Crystal record: Sr2CaO2I2 (C2/m)

This crystal was built from Sr2ZnO2I2 (C2/m; itself a constructed crystal) by replacing Zn by Ca.

How was it computed?
VASP relaxed the cell in PBEsol, with PBE PAW potentials (O, Ca_sv, Sr_sv, I), a 520 eV cutoff, Gaussian smearing of 0.02 eV. That geometry also served for the hybrid HSE06 (Quantum ESPRESSO). A copy was also relaxed with the machine-learned potential MACE-MPA-0 and r2SCAN (VASP).

Computing times, on virtual CPUs of a shared Intel Xeon server
Method | k-points | One run
PBEsol (VASP) | 6×6×4 | not given
r2SCAN (VASP) | 6×6×4 | not given
r2SCAN-L (VASP) | 6×6×4 | not given
HSE06 (Quantum ESPRESSO) | 4×4×2 | 23 min on 16 CPUs
RS-DDH (VASP) | 4×4×2 | not given
MACE-MPA-0 | n/a | under 1 s on 1 CPU
One run is the wall time to compute the 7-atom cell from scratch, at fixed geometry with those k-points, plus any analysis of its bands, orbitals and charges, which differs between methods. One run of RS-DDH (VASP) leaves out the run for its permittivity.

Spin-orbit coupling is left out of the properties listed below, though the crystal holds I. The formation energy's elemental references include the I2 molecule.

What does the calculation predict?
Property | Method and value
Band gap (eV) | PBEsol gives 3.06, HSE06 gives 4.51, r2SCAN gives 3.67
Formation energy (eV/atom) | PBEsol gives −2.465, MACE-MPA-0 gives −2.464
Volume per atom (Å³) | PBEsol gives 26.07, MACE-MPA-0 gives 27.85, r2SCAN gives 27.09
Mean static permittivity | PBEsol gives 9.5
Bulk modulus (GPa) | PBEsol gives 32, r2SCAN gives 31
Harmonic-mean electron mass (m_e) | PBEsol gives 0.377

In PBEsol the gap is direct; the valence edge is mainly O p.

What is known of its stability?
At 0 K, PBEsol finds no imaginary vibration at the zone centre, though MACE-MPA-0 finds almost no stiffness against one strain.

Where are the atoms?
Monoclinic, C2/m (No. 12), with a = 12.989 Å, b = 4.111 Å, c = 8.172 Å, β = 123.2°
O 4i (0.1886, 0, 0.071)
Ca 2a (0, 0, 0)
Sr 4i (0.2023, 0, 0.791)
I 4i (0.5738, 0, 0.347)

Sr has 3 O at 2.38 to 2.40 Å; Ca has 4 I at 3.19 and 2 O at 2.19 Å.